Relaxed structures from a DFT study of Zn on B's site at the coherent twin boundary on (111) in BN (F-43m)

They can include metastable forms and reference structures, such as a clean host or a free molecule. Learned potentials proposed many of the starting structures, and made any amorphous part.

A guest at one site (B191N192Zn, charge -1), relaxed in r2SCAN:
384
Lattice="7.6573 -4.4209 0 0 8.8419 0 0 0 33.382" pbc="T T T"
N 6.381 -2.21 1.527
N 0.002 0.001 1.525
N 2.552 0 1.528
N 5.103 0.001 1.525
N 1.277 2.21 1.528
N 3.828 2.21 1.528
N 6.382 2.211 1.527
N -0.001 4.421 1.527
N 2.552 4.419 1.525
N 5.105 4.421 1.527
N 1.276 6.63 1.527
N 3.829 6.63 1.527
B 5.105 -2.948 2.056
B 1.277 -0.737 2.056
B 3.828 -0.737 2.056
B 6.377 -0.735 2.053
B 0.001 1.474 2.056
B 2.552 1.473 2.06
B 5.104 1.474 2.056
B 1.276 3.683 2.056
B 3.829 3.683 2.056
B 6.385 3.686 2.053
B 0 5.894 2.056
B 2.552 5.89 2.053
N 5.105 -2.948 3.608
N 1.278 -0.738 3.605
N 3.827 -0.738 3.605
N 6.373 -0.732 3.599
N 0 1.475 3.605
N 2.552 1.473 3.613
N 5.105 1.475 3.605
N 1.274 3.683 3.605
N 3.83 3.683 3.605
N 6.389 3.688 3.599
N 0 5.894 3.608
N 2.552 5.885 3.599
B 6.385 -3.681 4.135
B 5.1 -1.472 4.135
B 7.645 -1.467 4.126
B 1.277 0.737 4.144
B 3.828 0.737 4.144
B 6.377 0.74 4.135
B 2.552 2.946 4.144
B 5.117 2.954 4.126
B 1.275 5.152 4.135
B 3.83 5.152 4.135
B 0.005 7.37 4.135
B 2.552 7.353 4.126
N 6.386 -3.677 5.689
N 5.096 -1.473 5.689
N 7.629 -1.458 5.657
N 1.274 0.735 5.695
N 3.831 0.735 5.695
N 6.376 0.744 5.689
N 2.552 2.95 5.695
N 5.133 2.963 5.657
N 1.272 5.149 5.689
N 3.833 5.149 5.689
N 2.552 7.336 5.657
N 0.009 7.368 5.689
B 6.368 -2.201 6.214
B 0.008 0.004 6.222
B 2.552 -0.046 6.213
B 5.097 0.004 6.222
B 7.643 0.006 6.214
B 1.237 2.233 6.213
B 3.868 2.233 6.213
B 6.394 2.22 6.214
B 2.552 4.412 6.222
B 5.119 4.427 6.214
B 1.278 6.616 6.214
B 3.827 6.616 6.214
N 2.552 -0.23 7.701
N 1.077 2.325 7.701
N 4.028 2.325 7.701
N 6.339 -2.198 7.78
N 0.011 0.006 7.778
N 5.094 0.006 7.778
N 7.625 0.03 7.78
N 6.424 2.223 7.78
N 2.552 4.409 7.778
N 5.137 4.451 7.78
N 1.266 6.588 7.78
N 3.839 6.588 7.78
B 5.105 -2.948 8.302
B 7.626 -2.914 8.29
B 3.815 -0.782 8.29
B 6.362 -0.726 8.304
Zn 2.552 1.473 8.335
B 5.137 1.507 8.29
B 1.231 3.695 8.29
B 3.874 3.694 8.29
B 6.4 3.695 8.304
B 0 5.894 8.302
B 2.552 5.872 8.304
B 1.29 8.06 8.29
N 5.105 -2.948 9.896
N 1.281 -0.739 9.896
N 3.823 -0.739 9.896
N 6.377 -0.735 9.892
N 0.001 1.479 9.896
N 5.104 1.479 9.896
N 1.272 3.68 9.896
N 3.833 3.68 9.896
N 6.385 3.686 9.892
N 0 5.894 9.896
N 2.552 5.89 9.892
N 2.552 1.473 10.151
B 3.827 -2.21 10.413
B 6.382 -2.21 10.413
B 0.006 0.003 10.405
B 5.099 0.003 10.405
B 6.38 2.211 10.413
B 0 4.419 10.413
B 2.552 4.414 10.405
B 5.105 4.419 10.413
B 1.278 6.632 10.413
B 2.552 0.003 10.469
B 1.279 2.208 10.469
B 3.826 2.208 10.469
N 6.378 -2.208 11.992
N 0.002 0.001 11.99
N 2.552 -0.025 12.037
N 5.103 0.001 11.99
N 7.654 0.001 11.992
N 1.255 2.222 12.037
N 3.85 2.222 12.037
N 6.384 2.213 11.992
N 2.552 4.418 11.99
N 5.109 4.422 11.992
N 1.277 6.627 11.992
N 3.828 6.627 11.992
B 6.382 -3.683 12.502
B 5.103 -1.474 12.502
B 7.65 -1.47 12.522
B 1.274 0.735 12.523
B 3.831 0.735 12.523
B 6.38 0.738 12.502
B 2.552 2.95 12.523
B 5.113 2.951 12.522
B 1.275 5.155 12.502
B 3.83 5.155 12.502
B 0.002 7.368 12.502
B 2.552 7.359 12.522
N 6.382 -3.683 14.081
N 5.103 -1.474 14.081
N 7.65 -1.47 14.093
N 1.274 0.735 14.093
N 3.831 0.735 14.093
N 6.38 0.738 14.081
N 2.552 2.95 14.093
N 5.112 2.951 14.093
N 1.276 5.156 14.081
N 3.829 5.156 14.081
N 0.002 7.368 14.081
N 2.552 7.359 14.093
B 5.105 -2.948 14.592
B 7.655 -2.946 14.599
B 3.829 -0.74 14.599
B 6.378 -0.735 14.598
B 2.552 1.473 14.601
B 5.107 1.475 14.599
B 1.274 3.685 14.599
B 3.831 3.685 14.599
B 6.384 3.686 14.598
B 0 5.894 14.592
B 2.552 5.89 14.598
B 1.276 8.102 14.599
N 5.105 -2.948 16.167
N 7.656 -2.947 16.171
N 3.829 -0.738 16.171
N 6.379 -0.736 16.17
N 2.552 1.473 16.171
N 5.106 1.474 16.171
N 1.275 3.685 16.171
N 3.83 3.685 16.171
N 6.384 3.685 16.17
N 0 5.894 16.167
N 2.552 5.891 16.17
N 1.276 8.104 16.171
B 6.38 -2.21 16.682
B 0 0 16.684
B 2.552 -0.001 16.683
B 5.104 0 16.684
B 7.656 0 16.682
B 1.276 2.211 16.683
B 3.829 2.211 16.683
B 6.382 2.211 16.682
B 2.552 4.42 16.684
B 5.106 4.421 16.682
B 1.276 6.63 16.682
B 3.829 6.63 16.682
N 3.829 -2.211 18.252
N 6.381 -2.211 18.252
N 0 0 18.253
N 2.552 -0.001 18.252
N 5.105 0 18.253
N 1.276 2.21 18.252
N 3.829 2.21 18.252
N 6.382 2.21 18.252
N 0 4.421 18.252
N 2.552 4.42 18.253
N 5.105 4.421 18.252
N 1.276 6.631 18.252
B 6.381 -3.684 18.767
B 2.552 -1.474 18.766
B 5.105 -1.474 18.767
B 1.276 0.737 18.767
B 3.829 0.737 18.767
B 6.381 0.737 18.767
B 0 2.947 18.766
B 2.552 2.947 18.767
B 5.105 2.947 18.766
B 1.276 5.157 18.767
B 3.829 5.157 18.767
B 0 7.368 18.767
N 6.381 -3.684 20.334
N 2.552 -1.474 20.334
N 5.105 -1.474 20.334
N 1.276 0.737 20.334
N 3.829 0.737 20.334
N 6.381 0.737 20.334
N 0 2.947 20.334
N 2.552 2.947 20.334
N 5.105 2.947 20.334
N 1.276 5.157 20.334
N 3.829 5.157 20.334
N 0 7.368 20.334
B 5.105 -2.948 20.85
B 1.276 -0.737 20.85
B 3.829 -0.737 20.85
B 6.381 -0.737 20.85
B 0 1.473 20.85
B 2.552 1.473 20.85
B 5.105 1.473 20.85
B 1.276 3.684 20.85
B 3.829 3.684 20.85
B 6.381 3.684 20.85
B 0 5.894 20.85
B 2.552 5.894 20.85
N 5.105 -2.948 22.415
N 1.276 -0.737 22.415
N 3.829 -0.737 22.415
N 6.381 -0.737 22.415
N 0 1.473 22.415
N 2.552 1.473 22.415
N 5.105 1.473 22.415
N 1.276 3.684 22.415
N 3.829 3.684 22.415
N 6.381 3.684 22.415
N 0 5.894 22.415
N 2.552 5.894 22.415
B 3.829 -2.211 22.933
B 6.381 -2.211 22.933
B 0 0 22.933
B 2.552 0 22.933
B 5.105 0 22.933
B 1.276 2.21 22.933
B 3.829 2.21 22.933
B 6.381 2.21 22.933
B 0 4.421 22.933
B 2.552 4.421 22.933
B 5.105 4.421 22.933
B 1.276 6.631 22.933
N 3.829 -2.211 24.495
N 6.381 -2.211 24.495
N 0 0 24.495
N 2.552 0 24.495
N 5.105 0 24.495
N 1.276 2.21 24.495
N 3.829 2.21 24.495
N 6.381 2.21 24.495
N 0 4.421 24.495
N 2.552 4.421 24.495
N 5.105 4.421 24.495
N 1.276 6.631 24.495
B 6.381 -3.684 25.019
B 2.552 -1.474 25.019
B 5.105 -1.474 25.019
B 1.276 0.737 25.019
B 3.829 0.737 25.019
B 6.381 0.737 25.019
B 0 2.947 25.019
B 2.552 2.947 25.019
B 5.105 2.947 25.019
B 1.276 5.157 25.019
B 3.829 5.157 25.019
B 0 7.368 25.019
N 6.381 -3.684 26.592
N 2.552 -1.474 26.592
N 5.105 -1.474 26.592
N 1.276 0.737 26.592
N 3.829 0.737 26.592
N 6.381 0.737 26.592
N 0 2.947 26.592
N 2.552 2.947 26.592
N 5.105 2.947 26.592
N 1.276 5.157 26.592
N 3.829 5.157 26.592
N 0 7.368 26.592
B 3.829 -2.211 27.116
B 6.381 -2.211 27.116
B 0 0 27.116
B 2.552 0 27.116
B 5.105 0 27.116
B 1.276 2.21 27.116
B 3.829 2.21 27.116
B 6.381 2.21 27.116
B 0 4.421 27.116
B 2.552 4.421 27.116
B 5.105 4.421 27.116
B 1.276 6.631 27.116
N 3.829 -2.211 28.673
N 6.381 -2.211 28.673
N 0 0 28.673
N 2.552 0 28.673
N 5.105 0 28.673
N 1.276 2.21 28.673
N 3.829 2.21 28.673
N 6.381 2.21 28.673
N 0 4.421 28.673
N 2.552 4.421 28.673
N 5.105 4.421 28.673
N 1.276 6.631 28.673
B 5.105 -2.948 29.197
B 1.276 -0.737 29.197
B 3.829 -0.737 29.197
B 6.381 -0.737 29.197
B 0 1.473 29.197
B 2.552 1.473 29.197
B 5.105 1.473 29.197
B 1.276 3.684 29.197
B 3.829 3.684 29.197
B 6.381 3.684 29.197
B 0 5.894 29.197
B 2.552 5.894 29.197
N 5.105 -2.948 30.752
N 1.276 -0.737 30.752
N 3.829 -0.737 30.752
N 6.381 -0.737 30.752
N 0 1.473 30.752
N 2.552 1.473 30.752
N 5.105 1.473 30.752
N 1.276 3.684 30.752
N 3.829 3.684 30.752
N 6.381 3.684 30.752
N 0 5.894 30.752
N 2.552 5.894 30.752
B 6.381 -3.684 31.277
B 2.552 -1.474 31.278
B 5.105 -1.474 31.277
B 1.276 0.737 31.277
B 3.828 0.737 31.277
B 6.381 0.737 31.277
B 0 2.947 31.278
B 2.552 2.947 31.277
B 5.105 2.947 31.278
B 1.276 5.157 31.277
B 3.829 5.157 31.277
B 0 7.368 31.277
N 6.381 -3.684 32.831
N 2.552 -1.474 32.831
N 5.105 -1.474 32.831
N 1.277 0.737 32.831
N 3.828 0.737 32.831
N 6.381 0.737 32.831
N 0 2.947 32.831
N 2.552 2.947 32.831
N 5.105 2.947 32.831
N 1.276 5.157 32.831
N 3.829 5.157 32.831
N 0 7.368 32.831
B 3.829 -2.211 33.358
B 6.381 -2.211 33.358
B 0.001 0 33.357
B 2.552 0 33.358
B 5.104 0 33.357
B 1.277 2.21 33.358
B 3.828 2.21 33.358
B 6.381 2.21 33.358
B 0 4.421 33.358
B 2.552 4.42 33.357
B 5.105 4.421 33.358
B 1.276 6.631 33.358

A guest at one site (B191N192Zn, charge -1), relaxed in r2SCAN:
384
Lattice="7.6573 -4.4209 0 0 8.8419 0 0 0 33.382" pbc="T T T"
N 3.829 -2.211 1.533
N 6.381 -2.211 1.534
N 0 0 1.534
N 2.552 0 1.534
N 5.105 0 1.533
N 1.276 2.21 1.534
N 3.829 2.21 1.533
N 6.381 2.211 1.534
N 0 4.421 1.533
N 2.552 4.421 1.533
N 5.105 4.421 1.534
N 1.276 6.632 1.534
B 5.105 -2.948 2.061
B 1.276 -0.737 2.061
B 3.828 -0.737 2.06
B 6.381 -0.737 2.06
B 0 1.473 2.061
B 2.552 1.473 2.061
B 5.105 1.474 2.06
B 1.276 3.684 2.06
B 3.829 3.684 2.06
B 6.381 3.684 2.061
B 0 5.895 2.061
B 2.552 5.895 2.06
N 5.105 -2.947 3.612
N 1.276 -0.737 3.614
N 3.828 -0.736 3.61
N 6.381 -0.738 3.61
N 0 1.473 3.614
N 2.552 1.474 3.612
N 5.106 1.474 3.61
N 1.276 3.683 3.61
N 3.829 3.685 3.61
N 6.381 3.684 3.614
N 0 5.894 3.612
N 2.552 5.895 3.61
B 6.382 -3.685 4.144
B 2.552 -1.474 4.14
B 5.103 -1.473 4.138
B 1.275 0.736 4.144
B 3.83 0.738 4.138
B 6.381 0.735 4.138
B 0 2.947 4.14
B 2.554 2.948 4.138
B 5.105 2.947 4.14
B 1.276 5.156 4.138
B 3.827 5.159 4.138
B 0 7.369 4.144
N 6.38 -3.684 5.695
N 2.553 -1.474 5.689
N 5.101 -1.472 5.686
N 1.277 0.737 5.695
N 3.832 0.739 5.686
N 6.381 0.733 5.686
N 0 2.948 5.689
N 2.556 2.949 5.686
N 5.104 2.947 5.689
N 1.276 5.154 5.686
N 3.826 5.16 5.686
N 0 7.367 5.695
B 3.827 -2.21 6.219
B 6.376 -2.207 6.217
B 0 0 6.241
B 2.558 0.003 6.217
B 5.105 0 6.216
B 1.281 2.214 6.217
B 3.83 2.211 6.219
B 6.381 2.204 6.217
B 0 4.419 6.219
B 2.552 4.421 6.216
B 5.099 4.424 6.217
B 1.276 6.625 6.217
N 3.829 -2.211 7.774
N 6.37 -2.197 7.757
N 0 0 7.794
N 2.569 0.003 7.757
N 5.105 0 7.768
N 1.287 2.224 7.757
N 3.828 2.21 7.774
N 6.375 2.194 7.757
N 0 4.421 7.774
N 2.552 4.421 7.768
N 5.088 4.424 7.757
N 1.282 6.615 7.757
B 5.107 -2.949 8.302
B 1.321 -0.763 8.3
B 3.84 -0.738 8.306
B 6.376 -0.727 8.306
B 0 1.525 8.3
B 2.55 1.472 8.302
B 5.098 1.464 8.306
B 1.281 3.694 8.306
B 3.817 3.683 8.306
B 6.336 3.658 8.3
B 0 5.897 8.302
B 2.559 5.885 8.306
N 1.486 -0.858 9.794
N 0 1.716 9.794
N 6.171 3.563 9.794
N 5.116 -2.954 9.873
N 3.874 -0.746 9.884
N 6.366 -0.693 9.884
N 5.074 1.439 9.884
N 2.541 1.467 9.873
N 1.291 3.728 9.884
N 3.783 3.675 9.884
N 0 5.907 9.873
N 2.583 5.86 9.884
B 3.847 -2.221 10.402
B 6.391 -2.167 10.388
Zn 0 0 10.421
B 2.585 -0.03 10.388
B 5.105 0 10.408
B 3.81 2.2 10.402
B 6.339 2.197 10.388
B 1.267 2.254 10.388
B 0 4.442 10.402
B 2.552 4.421 10.408
B 5.072 4.391 10.388
B 1.318 6.618 10.388
N 3.836 -2.215 11.978
N 6.386 -2.208 11.982
N 2.552 -0.006 11.982
N 5.105 0 11.985
N 1.271 2.213 11.982
N 3.822 2.206 11.979
N 6.376 2.214 11.982
N 0 4.429 11.979
N 2.552 4.421 11.985
N 5.105 4.415 11.982
N 1.281 6.635 11.982
N 0 0 12.237
B 6.386 -3.687 12.548
B 2.553 -1.474 12.495
B 5.11 -1.476 12.497
B 1.271 0.734 12.548
B 3.824 0.733 12.497
B 6.38 0.742 12.497
B 0 2.948 12.495
B 2.547 2.945 12.497
B 5.104 2.947 12.495
B 1.277 5.163 12.497
B 3.833 5.154 12.497
B 0 7.374 12.548
N 6.359 -3.672 14.119
N 2.553 -1.474 14.077
N 5.103 -1.473 14.078
N 1.298 0.749 14.119
N 3.83 0.738 14.078
N 6.381 0.735 14.078
N 0 2.948 14.077
N 2.554 2.948 14.078
N 5.104 2.947 14.077
N 1.276 5.156 14.078
N 3.827 5.159 14.078
N 0 7.343 14.119
B 5.098 -2.943 14.607
B 1.279 -0.739 14.606
B 3.829 -0.736 14.588
B 6.38 -0.738 14.588
B 0 1.477 14.606
B 2.559 1.478 14.607
B 5.106 1.473 14.588
B 1.277 3.683 14.588
B 3.829 3.685 14.588
B 6.378 3.682 14.606
B 0 5.887 14.607
B 2.551 5.894 14.588
N 5.098 -2.943 16.178
N 1.279 -0.738 16.176
N 3.828 -0.736 16.167
N 6.38 -0.738 16.167
N 0 1.476 16.176
N 2.559 1.478 16.178
N 5.106 1.473 16.167
N 1.277 3.683 16.167
N 3.829 3.685 16.167
N 6.379 3.683 16.176
N 0 5.886 16.178
N 2.551 5.894 16.167
B 3.826 -2.209 16.683
B 6.379 -2.209 16.684
B 0 0 16.684
B 2.555 0.001 16.684
B 5.105 0 16.678
B 1.278 2.212 16.684
B 3.831 2.212 16.683
B 6.381 2.208 16.684
B 0 4.418 16.683
B 2.552 4.421 16.678
B 5.103 4.422 16.684
B 1.276 6.629 16.684
N 3.826 -2.209 18.255
N 6.38 -2.21 18.255
N 0 0 18.255
N 2.553 0 18.255
N 5.105 0 18.252
N 1.277 2.211 18.255
N 3.831 2.212 18.255
N 6.381 2.209 18.255
N 0 4.418 18.255
N 2.552 4.421 18.252
N 5.104 4.421 18.255
N 1.276 6.63 18.255
B 6.38 -3.684 18.768
B 2.552 -1.473 18.768
B 5.104 -1.473 18.767
B 1.277 0.737 18.768
B 3.83 0.737 18.767
B 6.381 0.736 18.767
B 0 2.947 18.768
B 2.553 2.948 18.767
B 5.105 2.947 18.768
B 1.276 5.157 18.767
B 3.828 5.158 18.767
B 0 7.368 18.768
N 6.381 -3.684 20.337
N 2.552 -1.473 20.337
N 5.104 -1.473 20.337
N 1.276 0.737 20.337
N 3.829 0.737 20.337
N 6.381 0.736 20.337
N 0 2.947 20.337
N 2.553 2.948 20.337
N 5.105 2.947 20.337
N 1.276 5.157 20.337
N 3.828 5.158 20.337
N 0 7.368 20.337
B 5.105 -2.947 20.851
B 1.276 -0.737 20.852
B 3.829 -0.737 20.852
B 6.381 -0.737 20.852
B 0 1.474 20.852
B 2.553 1.474 20.851
B 5.105 1.474 20.852
B 1.276 3.684 20.852
B 3.829 3.684 20.852
B 6.381 3.684 20.852
B 0 5.894 20.851
B 2.552 5.895 20.852
N 5.105 -2.947 22.418
N 1.276 -0.737 22.419
N 3.829 -0.737 22.419
N 6.381 -0.737 22.419
N 0 1.474 22.419
N 2.552 1.474 22.418
N 5.105 1.474 22.419
N 1.276 3.684 22.419
N 3.829 3.684 22.419
N 6.381 3.684 22.419
N 0 5.894 22.418
N 2.552 5.895 22.419
B 3.829 -2.21 22.935
B 6.381 -2.211 22.935
B 0 0 22.935
B 2.552 0 22.935
B 5.105 0 22.935
B 1.276 2.21 22.935
B 3.829 2.21 22.935
B 6.381 2.21 22.935
B 0 4.421 22.935
B 2.552 4.421 22.935
B 5.105 4.421 22.935
B 1.276 6.631 22.935
N 3.829 -2.21 24.499
N 6.381 -2.211 24.499
N 0 0 24.499
N 2.552 0 24.499
N 5.105 0 24.499
N 1.276 2.21 24.499
N 3.829 2.21 24.499
N 6.381 2.21 24.499
N 0 4.421 24.499
N 2.552 4.421 24.499
N 5.105 4.421 24.499
N 1.276 6.631 24.499
B 6.381 -3.684 25.022
B 2.552 -1.474 25.022
B 5.105 -1.474 25.022
B 1.276 0.737 25.022
B 3.829 0.737 25.022
B 6.381 0.737 25.022
B 0 2.947 25.022
B 2.552 2.947 25.022
B 5.105 2.947 25.022
B 1.276 5.158 25.022
B 3.829 5.158 25.022
B 0 7.368 25.022
N 6.381 -3.684 26.597
N 2.552 -1.474 26.597
N 5.105 -1.474 26.597
N 1.276 0.737 26.597
N 3.829 0.737 26.597
N 6.381 0.737 26.597
N 0 2.947 26.597
N 2.552 2.947 26.597
N 5.105 2.947 26.597
N 1.276 5.158 26.597
N 3.829 5.158 26.597
N 0 7.368 26.597
B 3.829 -2.211 27.119
B 6.381 -2.211 27.119
B 0 0 27.119
B 2.552 0 27.119
B 5.105 0 27.119
B 1.276 2.21 27.119
B 3.829 2.21 27.119
B 6.381 2.21 27.119
B 0 4.421 27.119
B 2.552 4.421 27.119
B 5.105 4.421 27.119
B 1.276 6.631 27.119
N 3.829 -2.211 28.678
N 6.381 -2.211 28.678
N 0 0 28.678
N 2.552 0 28.678
N 5.105 0 28.678
N 1.276 2.21 28.678
N 3.829 2.21 28.678
N 6.381 2.21 28.678
N 0 4.421 28.678
N 2.552 4.421 28.678
N 5.105 4.421 28.678
N 1.276 6.631 28.678
B 5.105 -2.947 29.2
B 1.276 -0.737 29.2
B 3.829 -0.737 29.2
B 6.381 -0.737 29.2
B 0 1.474 29.2
B 2.552 1.474 29.2
B 5.105 1.474 29.2
B 1.276 3.684 29.2
B 3.829 3.684 29.2
B 6.381 3.684 29.2
B 0 5.895 29.2
B 2.552 5.895 29.2
N 5.105 -2.947 30.758
N 1.276 -0.737 30.758
N 3.829 -0.737 30.758
N 6.381 -0.737 30.758
N 0 1.474 30.758
N 2.552 1.474 30.758
N 5.105 1.474 30.758
N 1.276 3.684 30.758
N 3.829 3.684 30.758
N 6.381 3.684 30.758
N 0 5.895 30.758
N 2.552 5.895 30.758
B 6.381 -3.684 31.281
B 2.552 -1.474 31.281
B 5.105 -1.474 31.281
B 1.276 0.737 31.281
B 3.829 0.737 31.281
B 6.381 0.737 31.281
B 0 2.947 31.281
B 2.552 2.947 31.281
B 5.105 2.947 31.281
B 1.276 5.158 31.281
B 3.829 5.158 31.281
B 0 7.368 31.281
N 6.381 -3.684 32.837
N 2.552 -1.474 32.837
N 5.105 -1.474 32.837
N 1.276 0.737 32.837
N 3.828 0.737 32.837
N 6.381 0.737 32.837
N 0 2.947 32.837
N 2.552 2.947 32.837
N 5.105 2.947 32.837
N 1.276 5.158 32.837
N 3.829 5.158 32.837
N 0 7.368 32.837
B 3.829 -2.211 33.362
B 6.381 -2.211 33.362
B 0 0 33.362
B 2.552 0 33.362
B 5.105 0 33.362
B 1.276 2.21 33.362
B 3.828 2.21 33.362
B 6.381 2.211 33.362
B 0 4.421 33.362
B 2.552 4.421 33.362
B 5.105 4.421 33.362
B 1.276 6.632 33.362
